Relaxed structures from a DFT study of a free-standing (0001) film of 10 cation layers cut from wurtzite (P63mc) AlN; 2×2 cell, with 3 × (F⁻ added on the positive face and H⁺ added on the negative face) per 33 Å² cell

They can include metastable forms, forms that only their symmetry keeps from distorting, and reference structures, such as a clean host or a free molecule. Many lattices were held, and may come from another functional. Learned potentials proposed many of the starting structures, and made any amorphous part.

A film (40 Al, 3 F, 3 H and 40 N atoms), relaxed in r2SCAN+rVV10:
86
Lattice="6.2034 0 0 3.1017 5.3723 0 0 0 39.8" pbc="T T F"
H 1.55 0.915 7.007
H 4.672 0.915 7.007
H 6.213 3.584 7.007
N 1.562 0.909 8.03
N 4.661 0.908 8.03
N 6.213 3.597 8.03
N 3.112 3.596 8.052
Al 6.213 1.805 8.629
Al 3.111 1.872 8.598
Al 4.605 4.458 8.598
Al 7.822 4.457 8.598
N 3.111 1.788 10.487
N 6.212 1.804 10.485
N 4.675 4.498 10.487
N 7.75 4.498 10.487
Al 1.568 0.904 11.114
Al 4.653 0.904 11.114
Al 3.111 3.595 11.071
Al 6.212 3.605 11.114
N 1.558 0.91 12.988
N 4.663 0.909 12.988
N 3.111 3.595 12.967
N 6.212 3.593 12.988
Al 3.11 1.808 13.596
Al 6.212 1.804 13.604
Al 4.658 4.488 13.596
Al 7.767 4.488 13.596
N 3.11 1.804 15.476
N 6.212 1.803 15.48
N 4.66 4.489 15.476
N 7.764 4.489 15.476
Al 1.559 0.907 16.091
Al 4.66 0.907 16.091
Al 3.11 3.594 16.093
Al 6.211 3.594 16.091
N 1.558 0.906 17.97
N 4.659 0.906 17.97
N 3.109 3.593 17.971
N 6.21 3.593 17.969
Al 3.109 1.801 18.585
Al 6.21 1.802 18.583
Al 4.66 4.488 18.585
Al 7.761 4.488 18.585
N 3.108 1.799 20.463
N 6.209 1.801 20.462
N 4.659 4.486 20.464
N 7.76 4.486 20.464
Al 1.556 0.905 21.078
Al 4.659 0.905 21.078
Al 3.108 3.59 21.075
Al 6.209 3.591 21.081
N 1.554 0.903 22.957
N 4.659 0.903 22.957
N 3.106 3.588 22.952
N 6.208 3.59 22.961
Al 3.106 1.798 23.568
Al 6.208 1.798 23.577
Al 4.653 4.484 23.571
Al 7.763 4.484 23.571
N 3.105 1.793 25.445
N 4.646 4.483 25.449
N 7.767 4.483 25.449
N 6.207 1.799 25.461
Al 1.56 0.899 26.068
Al 4.65 0.899 26.068
Al 3.105 3.574 26.08
Al 6.206 3.603 26.051
N 4.651 0.897 27.95
N 6.205 3.623 27.917
N 1.556 0.897 27.95
N 3.103 3.552 27.969
Al 6.205 1.831 28.483
Al 3.103 1.763 28.63
Al 4.642 4.476 28.569
Al 7.768 4.476 28.569
N 6.204 1.904 30.314
N 4.613 4.472 30.451
N 7.794 4.472 30.451
N 3.102 1.684 30.578
Al 1.395 0.87 31.027
Al 4.809 0.87 31.026
Al 6.204 3.64 31.018
Al 3.102 3.536 31.158
F 6.203 0.533 32.291
F 6.204 3.629 32.679
F 3.1 3.244 32.793

A film (40 Al, 3 F, 3 H and 40 N atoms), relaxed in r2SCAN+rVV10:
86
Lattice="6.2034 0 0 3.1017 5.3723 0 0 0 39.8" pbc="T T F"
H 1.544 0.915 7.019
H 4.667 0.916 7.018
H 6.207 3.583 7.018
N 1.556 0.909 8.041
N 4.655 0.909 8.041
N 6.207 3.597 8.041
N 3.106 3.596 8.062
Al 6.207 1.805 8.642
Al 3.105 1.872 8.609
Al 4.599 4.458 8.609
Al 7.816 4.458 8.609
N 3.105 1.788 10.5
N 6.207 1.804 10.499
N 4.67 4.498 10.5
N 7.744 4.498 10.5
Al 1.563 0.903 11.128
Al 4.647 0.903 11.128
Al 3.105 3.594 11.086
Al 6.207 3.604 11.128
N 1.553 0.909 13.004
N 4.658 0.909 13.004
N 3.105 3.594 12.983
N 6.207 3.592 13.004
Al 3.105 1.808 13.613
Al 6.207 1.803 13.621
Al 4.652 4.487 13.613
Al 7.762 4.487 13.613
N 3.105 1.804 15.494
N 6.207 1.803 15.499
N 4.655 4.488 15.494
N 7.759 4.488 15.494
Al 1.555 0.907 16.111
Al 4.656 0.907 16.111
Al 3.105 3.593 16.113
Al 6.207 3.594 16.111
N 1.555 0.906 17.992
N 4.656 0.906 17.992
N 3.105 3.592 17.993
N 6.207 3.593 17.992
Al 3.105 1.801 18.609
Al 6.207 1.801 18.608
Al 4.656 4.488 18.609
Al 7.757 4.488 18.609
N 3.104 1.8 20.49
N 6.206 1.8 20.49
N 4.655 4.486 20.49
N 7.757 4.486 20.49
Al 1.553 0.904 21.106
Al 4.655 0.904 21.106
Al 3.104 3.591 21.105
Al 6.206 3.591 21.106
N 1.554 0.903 22.987
N 4.654 0.903 22.987
N 3.104 3.59 22.985
N 6.206 3.59 22.987
Al 3.104 1.8 23.602
Al 6.205 1.799 23.6
Al 4.653 4.484 23.602
Al 7.758 4.484 23.602
N 3.103 1.8 25.483
N 6.205 1.797 25.478
N 4.652 4.482 25.483
N 7.758 4.482 25.483
Al 1.551 0.902 26.095
Al 4.655 0.903 26.095
Al 3.103 3.588 26.107
Al 6.205 3.587 26.095
N 1.552 0.9 27.97
N 4.653 0.902 27.97
N 3.103 3.587 27.999
N 6.206 3.588 27.97
Al 3.102 1.779 28.59
Al 6.205 1.797 28.609
Al 4.67 4.491 28.59
Al 7.741 4.493 28.59
N 3.099 1.791 30.48
N 6.205 1.797 30.463
N 4.66 4.482 30.48
N 7.753 4.488 30.48
Al 3.103 3.587 30.836
Al 1.534 0.908 31.143
Al 4.669 0.913 31.143
Al 6.208 3.568 31.143
F 1.535 0.873 32.782
F 4.64 0.927 32.781
F 6.236 3.583 32.782
